Relaxed structures from a DFT study of an O vacancy in a stack of amorphous HfO2 between TiN(001) electrodes with 5.2 more O per nm²

They can include metastable forms and reference structures, such as a clean host or a free molecule. Learned potentials proposed many of the starting structures, and made any amorphous part.

A periodic cell (Hf53N65O117Ti65), relaxed in r2SCAN:
300
Lattice="10.79 0 0 0 10.79 0 0.7237 -0.3621 28.615" pbc="T T T"
N 2.101 10.183 0.032
Ti 4.348 10.641 0.044
N 3.902 1.882 0.135
Ti 10.094 3.101 0.064
N 9.688 5.183 0.103
N 3.011 6.04 0.115
N 7.216 6.848 0.138
Ti 2.499 8.13 0.075
N 8.862 9.339 0.136
N 6.356 0.225 0.214
N 10.466 1.055 0.242
N 7.994 2.692 0.239
N 1.368 3.513 0.207
N 5.553 4.372 0.193
N 0.525 7.678 0.183
N 4.77 8.542 0.171
Ti 6.402 0.232 2.249
N 1.789 1.448 2.196
Ti 3.916 1.875 2.236
N 5.952 2.277 2.233
N 10.087 3.108 2.218
N 3.461 3.942 2.183
Ti 5.546 4.338 2.237
N 7.618 4.77 2.213
N 0.961 5.6 2.209
Ti 3.03 6.016 2.231
N 5.125 6.439 2.194
Ti 7.223 6.849 2.249
N 9.262 7.262 2.214
Ti 0.501 7.706 2.232
N 2.612 8.107 2.174
Ti 4.73 8.522 2.212
N 6.795 8.928 2.208
Ti 8.879 9.341 2.237
Ti 2.137 10.179 2.219
N 4.277 10.587 2.181
N 8.432 0.614 2.253
Ti 10.46 0.997 2.258
Ti 7.986 2.678 2.252
Ti 1.394 3.505 2.265
Ti 9.68 5.2 2.269
N 0.118 9.755 2.268
Ti 1.794 1.439 4.328
N 3.874 1.857 4.347
Ti 10.093 3.095 4.346
Ti 3.467 3.922 4.318
N 5.538 4.339 4.342
Ti 0.965 5.591 4.347
N 3.046 6.006 4.317
Ti 5.122 6.423 4.348
N 7.2 6.839 4.328
Ti 2.638 8.099 4.326
N 4.705 8.507 4.317
N 2.209 10.166 4.328
Ti 4.28 10.583 4.301
N 6.363 0.2 4.368
Ti 8.436 0.613 4.415
N 10.508 1.027 4.372
Ti 5.952 2.263 4.376
N 8.022 2.682 4.373
N 1.384 3.516 4.358
Ti 7.617 4.751 4.364
N 9.685 5.179 4.354
Ti 9.27 7.261 4.388
N 0.55 7.674 4.35
Ti 6.774 8.923 4.365
N 8.851 9.332 4.363
Ti 0.127 9.755 4.413
Ti 1.4 3.492 6.447
Ti 5.544 4.28 6.438
Ti 3.037 5.964 6.403
N 5.126 6.404 6.443
Ti 7.215 6.826 6.419
Ti 4.708 8.537 6.413
Ti 2.248 10.194 6.444
N 4.29 10.573 6.446
Ti 6.328 0.208 6.492
Ti 10.526 1.041 6.474
N 1.801 1.443 6.495
Ti 3.868 1.839 6.477
N 5.95 2.251 6.519
Ti 8.035 2.654 6.484
N 10.106 3.095 6.503
N 3.469 3.91 6.479
N 7.621 4.744 6.508
Ti 9.703 5.151 6.453
N 0.975 5.584 6.491
N 9.279 7.258 6.519
Ti 0.569 7.674 6.464
N 2.638 8.083 6.466
N 6.769 8.911 6.51
Ti 8.818 9.344 6.486
N 10.935 9.747 6.53
N 8.436 0.602 6.565
N 3.044 5.96 8.448
N 3.846 1.841 8.528
N 5.582 4.292 8.543
Ti 5.142 6.349 8.505
N 7.202 6.819 8.472
N 4.695 8.493 8.518
N 2.249 10.175 8.517
N 6.338 0.184 8.593
N 10.537 1.03 8.568
N 8.025 2.656 8.579
N 1.414 3.505 8.556
N 9.685 5.188 8.555
Ti 9.22 7.279 8.638
N 0.616 7.681 8.584
Ti 2.723 8.072 8.591
Ti 11.006 9.771 8.633
Ti 7.653 4.768 8.679
Ti 1.027 5.568 8.666
Ti 6.66 8.866 8.709
N 8.802 9.309 8.669
Ti 8.455 0.589 8.787
Ti 5.97 2.241 8.829
Ti 10.106 3.071 8.845
Ti 3.444 3.906 8.837
Ti 1.777 1.454 8.872
Ti 4.243 10.652 9.059
O 5.082 6.089 10.354
O 0.829 5.713 10.521
O 2.858 7.943 10.483
O 0.309 9.654 10.531
O 5.718 2.363 10.616
O 10.03 3.294 10.588
O 3.671 3.776 10.63
O 7.707 4.904 10.617
O 9.394 7.354 10.577
O 6.506 8.607 10.617
O 8.645 0.424 10.696
O 1.783 1.381 10.748
O 4.15 0.165 10.771
Hf 0.897 7.745 11.203
Hf 5.805 4.357 11.303
Hf 9.748 5.189 11.329
Hf 8.376 9.122 11.349
Hf 4.637 7.606 11.572
Hf 3.626 2.011 11.91
Hf 0.84 0.095 12.174
Hf 8.403 1.409 12.534
O 7.236 2.981 12.546
O 10.69 6.723 12.625
O 1.739 9.082 12.605
O 7.317 10.401 12.57
O 5.65 6.077 12.663
O 9.89 9.461 12.749
O 3.071 6.811 12.796
O 10.396 1.519 13.01
O 2.313 3.457 13.017
O 4.774 3.674 12.994
O 9.934 4.303 13.058
O 7.838 7.701 13.072
O 2.464 0.832 13.171
O 4.872 8.785 13.198
O 4.913 1.204 13.587
Hf 3.31 5.16 13.893
Hf 9.666 7.791 14.007
Hf 5.97 10.331 14.035
Hf 0.553 3.351 14.051
Hf 2.824 8.636 14.267
Hf 6.211 2.95 14.42
Hf 6.686 6.434 14.359
O 7.494 1.253 14.465
O 7.383 4.604 14.642
O 1.524 5.012 14.915
O 0.771 7.919 14.943
Hf 3.202 1.032 15.189
O 4.897 5.262 15.182
O 4.273 9.961 15.229
O 1.813 10.18 15.235
O 8.616 6.577 15.405
O 3.154 7.012 15.438
O 9.174 9.057 15.517
O 1.623 2.208 15.571
O 10.07 3.398 15.764
O 10.057 0.755 15.871
O 4.713 2.454 15.853
O 6.76 10.043 15.94
O 6.174 7.44 16.058
Hf 10.96 9.647 16.298
O 7.315 2.846 16.42
Hf 8.68 4.657 16.351
Hf 8.161 0.839 16.516
Hf 1.296 6.54 16.471
Hf 4.525 6.451 17.017
Hf 11.095 2.108 17.146
Hf 7.847 8.321 17.057
O 3.469 0.504 17.194
O 10.463 5.547 17.174
Hf 5.014 9.904 17.279
O 0.525 8.081 17.504
O 3.969 8.306 17.572
Hf 5.623 2.821 17.671
O 5.727 4.833 17.818
O 2.697 5.887 17.821
O 8.907 9.991 17.775
O 0.717 0.15 17.856
O 6.417 0.865 17.883
O 9.289 1.78 18.111
O 8.15 6.738 18.214
O 8.389 4.396 18.328
O 6.445 8.914 18.44
O 1.701 2.288 18.611
Hf 2.58 0.467 19.033
Hf 9.923 5.963 19.09
O 4.493 2.089 19.221
O 4.886 6.557 19.332
O 10.655 3.992 19.43
O 4.508 10.28 19.412
Hf 10.031 10.535 19.428
O 6.774 2.934 19.621
Hf 6.83 5.518 19.57
Hf 8.85 2.925 19.85
O 9.634 8.395 19.863
Hf 6.245 0.723 19.965
Hf 2.895 6.155 19.972
O 0.903 6.593 19.971
O 1.264 9.93 19.962
O 2.926 4.157 20.104
O 8.273 0.747 20.323
Hf 5.214 8.411 20.274
O 10.56 1.558 20.468
O 7.111 7.338 20.549
Hf 1.256 3.007 20.604
O 8.641 5.129 20.614
O 3.045 8.058 20.766
O 2.624 1.367 20.85
Hf 4.436 3.095 21.004
Hf 0.753 8.348 21.08
O 6.415 9.817 21.233
O 5.636 4.715 21.309
Hf 8.464 8.472 21.618
O 10.101 9.933 21.559
O 5.504 1.491 21.724
O 8.893 2.937 21.964
O 0.567 4.347 22.028
O 2.961 5.944 22.115
O 9.887 7.167 22.107
O 5.21 7.462 22.154
Hf 9.552 1.009 22.361
O 3.881 10.018 22.406
O 2.984 3.036 22.511
Hf 9.431 5.017 22.656
Hf 2.714 0.836 22.859
O 0.681 1.4 22.99
O 1.39 8.389 23.022
O 8.113 10.345 22.964
Hf 5.816 -0.106 23.145
Hf 3.458 7.878 23.073
Hf 5.876 5.639 23.163
O 7.731 6.067 23.159
Hf 2.005 4.756 23.455
O 4.23 1.201 24.176
O 10.886 5.756 24.184
O 6.433 3.837 24.262
O 6.801 1.204 24.384
O 9.286 3.916 24.412
O 3.931 4.507 24.392
O 9.435 1.197 24.534
O 6.537 9.256 24.467
O 1.878 -0.021 24.572
O 2.41 6.617 24.61
O 4.965 6.808 24.567
O 9.634 8.832 24.59
O 3.996 9.076 24.692
O 1.204 3.356 24.827
Hf 11.215 7.722 24.771
Hf 4.906 2.842 25.104
Hf 8.3 10.174 25.129
Hf 11.403 1.461 25.223
Hf 7.938 2.647 25.263
Hf 10.51 4.611 25.959
Hf 5.574 8.27 25.959
Hf 3.672 5.766 26.073
Hf 2.945 9.923 26.126
O 1.223 8.823 26.364
O 6.254 2.539 26.577
O 10.187 6.657 26.577
O 10.228 -0.215 26.741
O 8.069 0.968 26.741
O 8.508 4.199 26.748
O 7.509 8.789 26.722
O 2.254 1.035 26.759
O 10.651 2.665 26.806
O 4.042 3.768 26.759
O 1.701 5.227 26.76
O 5.688 6.234 26.794
O 3.592 7.783 26.823
O 4.939 10.131 26.797
Ti 11.348 9.543 28.061
Ti 9.127 0.368 28.231
Ti 6.732 1.881 28.243
Ti 10.02 6.848 28.391
Ti 8.304 4.403 28.544
Ti 2.465 1.12 28.604
Ti 4.193 3.55 28.611
Ti 1.691 5.206 28.605
Ti 5.896 6.087 28.591
Ti 7.543 8.584 28.553

A periodic cell (Hf53N65O117Ti65), relaxed in r2SCAN:
300
Lattice="10.79 0 0 0 10.79 0 0.7237 -0.3621 28.615" pbc="T T T"
Ti 3.448 3.942 0.001
N 2.085 10.212 0.019
Ti 4.325 10.666 0.027
N 3.876 1.907 0.127
Ti 10.073 3.127 0.054
N 9.664 5.206 0.077
N 2.986 6.068 0.102
N 7.192 6.876 0.113
Ti 2.486 8.145 0.068
N 8.842 9.368 0.114
N 6.331 0.254 0.196
N 10.457 1.087 0.23
N 7.972 2.717 0.219
N 1.346 3.539 0.198
N 5.528 4.397 0.173
N 0.504 7.702 0.164
N 4.747 8.567 0.159
Ti 6.378 0.265 2.228
N 8.408 0.648 2.224
Ti 10.439 1.027 2.237
N 1.765 1.479 2.19
Ti 3.891 1.905 2.225
N 5.924 2.309 2.209
Ti 7.958 2.709 2.228
N 10.062 3.14 2.199
Ti 1.368 3.536 2.25
N 3.436 3.975 2.173
Ti 5.521 4.372 2.216
N 7.59 4.803 2.181
Ti 9.65 5.235 2.242
N 0.935 5.631 2.192
Ti 3.004 6.05 2.216
N 5.097 6.471 2.178
Ti 7.198 6.881 2.224
N 9.236 7.294 2.179
Ti 0.474 7.737 2.209
N 2.588 8.138 2.162
Ti 4.708 8.554 2.2
N 6.771 8.96 2.182
Ti 8.853 9.375 2.212
N 0.094 9.788 2.241
Ti 2.113 10.207 2.203
N 4.252 10.617 2.169
N 6.333 0.236 4.338
N 10.48 1.067 4.34
Ti 1.768 1.476 4.335
N 3.845 1.893 4.327
N 7.992 2.725 4.34
Ti 10.062 3.14 4.319
N 1.355 3.555 4.335
Ti 3.434 3.967 4.301
N 5.507 4.38 4.323
Ti 7.583 4.794 4.317
N 9.651 5.218 4.324
Ti 0.933 5.63 4.331
N 3.016 6.045 4.306
Ti 5.096 6.465 4.33
N 7.17 6.877 4.311
Ti 9.235 7.295 4.342
N 0.52 7.708 4.324
Ti 2.609 8.127 4.299
N 4.676 8.541 4.309
Ti 6.748 8.959 4.328
N 8.822 9.368 4.336
N 2.182 10.197 4.307
Ti 4.256 10.61 4.293
Ti 8.407 0.653 4.386
Ti 5.921 2.304 4.357
Ti 10.889 9.786 4.391
Ti 10.489 1.092 6.436
Ti 3.846 1.887 6.441
Ti 7.992 2.732 6.437
Ti 1.361 3.557 6.421
Ti 5.508 4.348 6.426
Ti 9.65 5.199 6.418
Ti 3.008 6.018 6.398
N 5.092 6.453 6.444
Ti 7.181 6.862 6.406
Ti 0.526 7.698 6.436
Ti 4.679 8.558 6.401
Ti 2.216 10.2 6.418
N 4.259 10.606 6.448
Ti 6.303 0.24 6.451
N 8.405 0.656 6.509
N 1.772 1.483 6.489
N 5.917 2.3 6.494
N 10.071 3.144 6.474
N 3.431 3.958 6.468
N 7.578 4.794 6.453
N 0.937 5.626 6.474
N 9.241 7.296 6.486
N 2.604 8.115 6.462
N 6.741 8.951 6.47
Ti 8.791 9.376 6.454
N 10.901 9.785 6.493
N 3.01 6 8.444
N 6.311 0.241 8.526
N 10.513 1.089 8.505
N 3.825 1.881 8.5
N 7.99 2.723 8.522
N 1.369 3.558 8.539
N 5.507 4.346 8.507
N 9.645 5.223 8.495
Ti 5.11 6.427 8.535
N 7.172 6.862 8.457
N 0.55 7.71 8.528
N 4.661 8.528 8.536
N 2.204 10.183 8.501
Ti 8.429 0.713 8.648
Ti 0.955 5.614 8.646
Ti 2.638 8.095 8.642
N 8.795 9.402 8.599
Ti 10.956 9.807 8.556
Ti 1.762 1.5 8.663
Ti 5.905 2.272 8.735
Ti 9.202 7.26 8.671
Ti 6.679 8.93 8.743
Ti 10.073 3.144 8.819
Ti 3.409 3.976 8.785
Ti 7.605 4.792 8.779
Ti 4.236 10.609 8.917
O 5.055 6.191 10.402
O 7.452 4.818 10.541
O 9.394 7.531 10.492
O 2.592 7.871 10.521
O 6.787 8.828 10.533
O 10.938 9.736 10.52
O 8.628 0.702 10.558
O 1.912 1.427 10.639
O 5.629 2.34 10.574
O 10.04 3.209 10.619
O 3.606 3.813 10.632
O 0.87 5.744 10.555
O 4.176 0.037 10.683
Hf 8.602 9.48 11.091
Hf 0.535 7.702 11.325
Hf 5.682 4.352 11.356
Hf 3.772 1.869 11.564
Hf 4.175 7.353 11.738
Hf 1.149 0.069 11.979
Hf 10.82 4.496 11.998
Hf 8.493 1.728 12.402
O 7.004 3.061 12.509
O 9.866 8.895 12.584
O 1.72 9.037 12.583
O 7.601 10.545 12.58
O 5.424 5.885 12.806
O 10.49 6.339 12.779
O 10.476 1.003 12.907
O 1.502 3.68 13.036
O 2.838 6.613 13.028
O 2.612 1.017 13.12
O 4.449 3.379 13.065
O 4.648 8.73 13.067
O 9.636 3.401 13.227
O 7.335 7.997 13.681
O 5.217 0.927 13.763
Hf 6.209 9.867 13.904
Hf 3.199 4.892 14.023
Hf 9.484 7.655 14.089
Hf 11.072 2.412 14.335
Hf 2.789 8.622 14.347
O 7.879 1.466 14.4
Hf 6.252 2.715 14.399
Hf 6.425 6.352 14.571
O 7.194 4.538 14.771
O 0.686 7.874 14.917
Hf 3.444 0.941 15.153
O 4.396 9.8 15.246
O 1.877 10.229 15.16
O 1.791 5.037 15.308
O 4.658 5.468 15.322
O 8.459 6.494 15.501
O 9.232 9.035 15.486
O 10.238 0.906 15.709
O 1.813 2.163 15.682
O 4.728 2.511 15.852
O 10.178 3.416 15.888
O 3.121 7.419 15.854
O 6.896 10.069 15.862
O 6.108 7.516 16.282
Hf 11.008 9.676 16.25
Hf 8.271 0.854 16.434
Hf 8.654 4.589 16.374
O 7.364 2.759 16.462
Hf 1.316 6.587 16.54
Hf 7.933 8.295 17.114
O 3.619 0.433 17.174
O 10.405 5.648 17.179
Hf 4.478 6.487 17.231
Hf 5.168 9.859 17.255
Hf 0.466 2.227 17.357
O 0.591 8.235 17.521
O 9.077 10.031 17.636
Hf 5.659 2.797 17.674
O 0.818 0.228 17.807
O 6.449 0.817 17.825
O 5.777 4.813 17.82
O 2.655 5.927 17.971
O 9.393 1.73 18.087
O 4.195 8.326 18.066
O 8.428 4.341 18.336
O 8.158 6.7 18.275
O 6.658 9.037 18.503
O 1.899 2.281 18.702
Hf 2.701 0.417 19.03
Hf 9.938 5.878 19.107
O 4.549 2.075 19.225
O 10.746 3.881 19.316
O 4.888 6.406 19.448
Hf 10.126 10.527 19.371
O 4.597 10.318 19.459
O 6.851 2.843 19.586
Hf 6.851 5.467 19.603
Hf 8.903 2.863 19.845
O 9.619 8.477 19.796
Hf 6.321 0.67 19.928
O 1.323 9.914 19.917
O 0.865 6.571 20.015
Hf 2.867 6.11 20.07
O 2.957 4.118 20.168
Hf 5.204 8.371 20.19
O 8.352 0.665 20.286
O 10.622 1.529 20.444
O 7.108 7.287 20.539
O 8.684 5.042 20.615
Hf 1.326 2.935 20.703
O 3.02 8.037 20.804
O 2.707 1.307 20.876
Hf 4.466 3.024 21.028
Hf 0.762 8.356 21.082
O 6.439 9.744 21.223
O 5.684 4.619 21.331
Hf 8.452 8.537 21.52
O 10.186 9.925 21.557
O 5.588 1.442 21.706
O 8.925 2.876 21.944
O 0.575 4.343 22.01
O 9.815 7.174 22.055
O 5.197 7.415 22.126
O 2.981 5.917 22.169
Hf 9.594 0.968 22.349
O 3.906 9.99 22.414
O 2.965 3.004 22.519
Hf 9.42 5.014 22.657
Hf 2.736 0.795 22.886
O 8.143 10.315 22.92
O 0.719 1.424 22.958
O 1.384 8.363 23.02
Hf 5.848 -0.144 23.105
Hf 5.843 5.62 23.149
Hf 3.469 7.869 23.071
O 7.707 5.969 23.178
Hf 1.982 4.749 23.481
O 4.254 1.191 24.17
O 10.862 5.758 24.168
O 6.399 3.774 24.256
O 6.855 1.116 24.384
O 9.281 3.889 24.4
O 3.913 4.506 24.397
O 6.547 9.213 24.431
O 9.457 1.176 24.51
O 1.856 -0.035 24.574
O 2.39 6.614 24.624
O 4.944 6.807 24.56
O 9.649 8.848 24.6
O 3.983 9.075 24.698
O 1.193 3.358 24.834
Hf 11.207 7.726 24.785
Hf 4.861 2.843 25.123
Hf 8.285 10.174 25.111
Hf 11.394 1.462 25.226
Hf 7.918 2.624 25.24
Hf 5.566 8.278 25.94
Hf 10.476 4.615 25.953
Hf 3.657 5.784 26.073
Hf 2.937 9.924 26.129
O 1.214 8.83 26.375
O 6.232 2.512 26.564
O 10.166 6.667 26.559
O 10.25 -0.187 26.739
O 8.083 0.975 26.721
O 2.264 1.061 26.74
O 8.479 4.206 26.725
O 1.677 5.237 26.749
O 7.492 8.816 26.71
O 10.633 2.674 26.797
O 4.023 3.79 26.766
O 5.676 6.254 26.783
O 3.58 7.799 26.818
O 4.932 10.146 26.785
Ti 11.344 9.558 28.063
Ti 9.123 0.391 28.212
Ti 6.71 1.901 28.245
Ti 9.993 6.874 28.376
Ti 8.279 4.424 28.522
Ti 7.52 8.615 28.543
Ti 2.45 1.151 28.582
Ti 1.662 5.235 28.586
Ti 5.88 6.119 28.579

A periodic cell (Hf53N65O117Ti65), relaxed in HSE06:
300
Lattice="10.79 0 0 0 10.79 0 0.7237 -0.3621 28.615" pbc="T T T"
Ti 1.735 1.533 0.009
Ti 3.424 3.964 0.023
Ti 0.926 5.58 0.009
Ti 10.086 3.139 0.084
N 9.655 5.208 0.111
N 2.983 6.069 0.14
N 7.19 6.874 0.143
Ti 2.469 8.123 0.097
N 8.842 9.368 0.14
N 2.097 10.208 0.073
Ti 4.331 10.635 0.055
N 6.332 0.263 0.219
N 3.869 1.914 0.164
N 7.956 2.731 0.242
N 1.354 3.533 0.223
N 5.526 4.416 0.207
N 0.519 7.679 0.207
N 4.74 8.572 0.19
N 10.446 1.091 0.262
N 8.401 0.653 2.224
N 1.762 1.477 2.198
Ti 3.924 1.926 2.242
N 5.925 2.311 2.198
N 10.063 3.145 2.214
N 3.432 3.976 2.176
Ti 5.502 4.359 2.223
N 7.592 4.814 2.192
N 0.937 5.626 2.208
Ti 3.002 6.035 2.246
N 5.095 6.483 2.192
Ti 7.202 6.862 2.243
N 9.233 7.292 2.179
Ti 0.462 7.768 2.231
N 2.584 8.144 2.174
Ti 4.704 8.564 2.235
N 6.768 8.963 2.199
Ti 8.873 9.352 2.234
N 0.087 9.793 2.24
Ti 2.078 10.219 2.216
N 4.255 10.624 2.184
Ti 6.401 0.294 2.254
Ti 10.409 0.993 2.251
Ti 7.918 2.741 2.251
Ti 1.397 3.514 2.283
Ti 9.661 5.265 2.271
N 6.33 0.243 4.332
N 10.482 1.073 4.328
Ti 1.75 1.51 4.335
N 3.838 1.898 4.324
N 7.993 2.725 4.336
Ti 10.075 3.152 4.328
N 1.356 3.567 4.335
Ti 3.411 4.003 4.301
N 5.512 4.391 4.324
Ti 7.612 4.777 4.322
N 9.642 5.22 4.324
Ti 0.903 5.601 4.326
N 3.019 6.052 4.308
Ti 5.119 6.524 4.326
N 7.171 6.884 4.309
Ti 9.205 7.28 4.34
N 0.518 7.705 4.324
Ti 2.657 8.114 4.305
N 4.676 8.542 4.306
Ti 6.699 8.98 4.332
N 8.817 9.379 4.339
N 2.183 10.199 4.296
Ti 4.255 10.565 4.304
Ti 8.413 0.682 4.381
Ti 5.922 2.284 4.357
Ti 0.114 9.801 4.401
Ti 6.329 0.274 6.425
Ti 10.465 1.046 6.408
Ti 3.879 1.904 6.417
Ti 7.951 2.758 6.409
N 10.071 3.15 6.449
Ti 1.394 3.539 6.386
Ti 5.484 4.33 6.415
N 7.579 4.802 6.443
Ti 9.665 5.246 6.39
Ti 3 6.016 6.371
N 5.091 6.46 6.437
Ti 7.189 6.848 6.383
Ti 0.515 7.746 6.418
Ti 4.666 8.576 6.367
Ti 8.83 9.353 6.439
Ti 2.178 10.215 6.391
N 4.26 10.612 6.438
N 8.406 0.663 6.498
N 1.77 1.489 6.478
N 5.92 2.305 6.493
N 3.426 3.965 6.463
N 0.941 5.629 6.462
N 9.237 7.299 6.482
N 2.607 8.125 6.453
N 6.742 8.959 6.452
N 10.9 9.795 6.493
N 3.009 6.007 8.412
N 7.176 6.865 8.428
N 6.315 0.261 8.493
N 10.513 1.086 8.477
N 3.826 1.897 8.467
N 7.982 2.724 8.489
N 1.382 3.571 8.499
N 5.503 4.352 8.462
N 9.642 5.245 8.461
Ti 5.125 6.468 8.518
N 0.55 7.718 8.498
N 4.662 8.533 8.51
Ti 10.984 9.822 8.536
N 2.192 10.191 8.47
Ti 8.451 0.739 8.628
Ti 1.747 1.528 8.628
Ti 0.942 5.608 8.618
Ti 9.182 7.255 8.641
Ti 2.662 8.078 8.619
N 8.804 9.412 8.56
Ti 5.899 2.253 8.702
Ti 3.406 4.004 8.741
Ti 7.609 4.78 8.738
Ti 6.665 8.955 8.696
Ti 10.085 3.156 8.753
Ti 4.22 10.598 8.854
O 5.062 6.192 10.37
O 9.387 7.533 10.444
O 8.625 0.701 10.532
O 5.623 2.349 10.528
O 10.082 3.244 10.54
O 7.449 4.796 10.489
O 0.869 5.747 10.511
O 2.605 7.863 10.489
O 6.792 8.845 10.473
O 10.945 9.734 10.492
O 4.161 0.05 10.607
O 1.894 1.433 10.591
O 3.606 3.832 10.579
Hf 8.601 9.474 11.046
Hf 5.691 4.344 11.326
Hf 0.527 7.703 11.281
Hf 3.752 1.884 11.473
Hf 4.179 7.335 11.725
Hf 1.174 0.059 11.954
Hf 10.822 4.489 11.955
Hf 8.483 1.692 12.401
O 6.999 3.028 12.493
O 9.853 8.866 12.542
O 1.716 9.017 12.557
O 7.598 10.521 12.562
O 10.486 6.332 12.733
O 5.443 5.872 12.779
O 10.496 0.983 12.886
O 4.446 3.36 13.023
O 1.492 3.678 13.021
O 2.859 6.594 13.023
O 4.649 8.716 13.049
O 2.654 0.999 13.058
O 9.642 3.373 13.169
O 7.339 7.977 13.687
O 5.247 0.9 13.826
Hf 6.215 9.841 13.907
Hf 3.209 4.87 14.016
Hf 9.493 7.643 14.067
Hf 11.071 2.408 14.3
Hf 2.786 8.594 14.332
O 7.892 1.454 14.396
Hf 6.253 2.697 14.389
Hf 6.44 6.327 14.564
O 7.202 4.515 14.773
O 0.696 7.856 14.901
Hf 3.46 0.915 15.139
O 1.886 10.213 15.129
O 4.402 9.766 15.244
O 1.813 5.021 15.307
O 4.668 5.464 15.305
O 8.485 6.461 15.474
O 9.243 9.005 15.481
O 1.817 2.138 15.639
O 10.247 0.888 15.703
O 4.729 2.512 15.847
O 10.181 3.392 15.864
O 3.121 7.405 15.853
O 6.909 10.048 15.866
Hf 11.017 9.659 16.236
O 6.135 7.479 16.284
Hf 8.277 0.844 16.436
Hf 8.668 4.571 16.373
O 7.371 2.745 16.461
Hf 1.322 6.569 16.537
Hf 7.945 8.288 17.116
O 3.623 0.422 17.165
O 10.421 5.611 17.187
Hf 4.482 6.481 17.228
Hf 0.482 2.185 17.315
Hf 5.176 9.853 17.255
O 0.583 8.212 17.497
O 9.093 10.028 17.623
Hf 5.667 2.794 17.669
O 0.836 0.203 17.793
O 6.449 0.812 17.817
O 5.774 4.809 17.831
O 2.66 5.935 17.98
O 9.42 1.724 18.087
O 4.218 8.313 18.065
O 8.434 4.332 18.34
O 8.177 6.692 18.282
O 6.668 9.036 18.493
O 1.871 2.268 18.706
Hf 2.706 0.419 19.034
Hf 9.947 5.849 19.115
O 4.548 2.074 19.219
O 10.737 3.892 19.369
Hf 10.131 10.538 19.373
O 4.886 6.403 19.459
O 4.602 10.312 19.452
O 6.853 2.827 19.577
Hf 6.855 5.474 19.607
O 9.615 8.517 19.804
Hf 6.322 0.672 19.921
Hf 8.905 2.856 19.853
O 1.319 9.921 19.924
O 0.862 6.586 20.023
Hf 2.865 6.118 20.082
O 2.945 4.121 20.174
Hf 5.21 8.366 20.196
O 8.353 0.668 20.282
O 10.617 1.53 20.467
O 7.101 7.296 20.537
O 8.672 5.04 20.623
Hf 1.319 2.939 20.715
O 3.022 8.041 20.82
O 2.711 1.309 20.886
Hf 4.453 3.021 21.026
Hf 0.751 8.364 21.099
O 6.442 9.75 21.223
O 5.675 4.61 21.343
Hf 8.449 8.558 21.512
O 10.186 9.936 21.575
O 5.59 1.446 21.694
O 8.933 2.877 21.954
O 0.572 4.344 22.035
O 9.803 7.191 22.05
O 5.193 7.411 22.144
O 2.973 5.925 22.186
Hf 9.602 0.972 22.372
O 2.952 3.01 22.52
O 3.923 9.996 22.461
Hf 9.413 5.005 22.675
Hf 2.744 0.804 22.908
O 8.139 10.316 22.937
O 0.722 1.418 22.987
O 1.381 8.365 23.042
Hf 5.87 -0.115 23.106
Hf 3.467 7.873 23.093
Hf 5.836 5.62 23.159
O 7.699 5.952 23.181
Hf 1.978 4.752 23.496
O 4.278 1.223 24.16
O 10.845 5.768 24.192
O 6.395 3.782 24.301
O 6.876 1.128 24.403
O 9.276 3.888 24.429
O 3.898 4.5 24.428
O 9.464 1.173 24.54
O 6.519 9.25 24.467
O 1.883 0.006 24.617
O 2.378 6.606 24.648
O 4.941 6.801 24.584
O 9.641 8.854 24.642
O 3.941 9.052 24.747
Hf 11.2 7.734 24.813
O 1.184 3.371 24.859
Hf 8.273 10.184 25.141
Hf 4.867 2.852 25.157
Hf 11.395 1.479 25.256
Hf 7.919 2.627 25.283
Hf 10.479 4.622 25.978
Hf 5.546 8.283 25.959
Hf 3.644 5.785 26.101
Hf 2.92 9.919 26.181
O 1.19 8.85 26.412
O 6.228 2.507 26.605
O 10.172 6.666 26.608
O 7.471 8.82 26.742
O 10.222 -0.18 26.792
O 8.075 0.978 26.754
O 2.249 1.051 26.799
O 10.642 2.685 26.834
O 4.027 3.801 26.802
O 8.487 4.213 26.763
O 1.675 5.231 26.794
O 5.658 6.271 26.825
O 4.913 10.14 26.826
O 3.561 7.792 26.864
Ti 11.275 9.612 28.068
Ti 9.081 0.422 28.27
Ti 6.69 1.889 28.281
Ti 9.991 6.855 28.414
Ti 8.287 4.413 28.547
Ti 5.894 6.154 28.608
Ti 7.506 8.638 28.563
